Relaxed structures: I41/amd Sn(100) on Pm-3m ThTe(110)

6 cells of Sn(100) on 5 of ThTe(110), with [001] along [1-1-2]; the film is strained by −1.3% and −4.7% in the plane and +2.5% along its normal. The learned potential PET-MAD placed the film on the substrate, for up to three pairs of terminations. DFT then relaxed up to 6 Å on each side of the interface, with the rest of the substrate held and the rest of the film rigid, and the same atoms of each slab alone.

The strained slab of I41/amd Sn(100) alone (Sn48), relaxed in r2SCAN+rVV10:
48
Lattice="-7.704 5.4475 0 -3.852 -10.895 0 0 0 22.4" pbc="T T F"
Sn -3.318 -8.618 6.855
Sn -5.885 -6.802 6.852
Sn -2.772 -5.616 6.858
Sn -8.453 -4.987 6.855
Sn -5.34 -3.8 6.86
Sn -2.676 -2.263 6.852
Sn -7.909 -1.985 6.857
Sn -5.244 -0.447 6.852
Sn -2.131 0.739 6.86
Sn -7.811 1.37 6.856
Sn -4.699 2.555 6.858
Sn -7.266 4.372 6.857
Sn -3.195 -8.725 9.747
Sn -5.763 -6.909 9.746
Sn -8.331 -5.093 9.748
Sn -2.553 -2.369 9.746
Sn -8.03 -1.877 9.749
Sn -5.121 -0.553 9.746
Sn -7.689 1.262 9.748
Sn -7.389 4.479 9.75
Sn -2.894 -5.508 9.75
Sn -5.463 -3.692 9.752
Sn -2.253 0.847 9.752
Sn -4.82 2.663 9.751
Sn -3.301 -8.638 12.695
Sn -5.869 -6.822 12.695
Sn -2.784 -5.597 12.698
Sn -8.437 -5.006 12.695
Sn -5.352 -3.781 12.698
Sn -2.659 -2.282 12.695
Sn -7.92 -1.965 12.698
Sn -5.227 -0.466 12.695
Sn -2.142 0.758 12.698
Sn -7.795 1.349 12.695
Sn -4.71 2.574 12.698
Sn -7.278 4.39 12.698
Sn -5.662 -6.968 15.679
Sn -2.994 -5.449 15.682
Sn -8.23 -5.152 15.679
Sn -5.562 -3.633 15.682
Sn -10.798 -3.336 15.679
Sn -2.452 -2.429 15.679
Sn -8.13 -1.817 15.682
Sn -5.02 -0.613 15.679
Sn -2.352 0.907 15.682
Sn -7.588 1.203 15.679
Sn -4.92 2.723 15.682
Sn -7.488 4.538 15.682
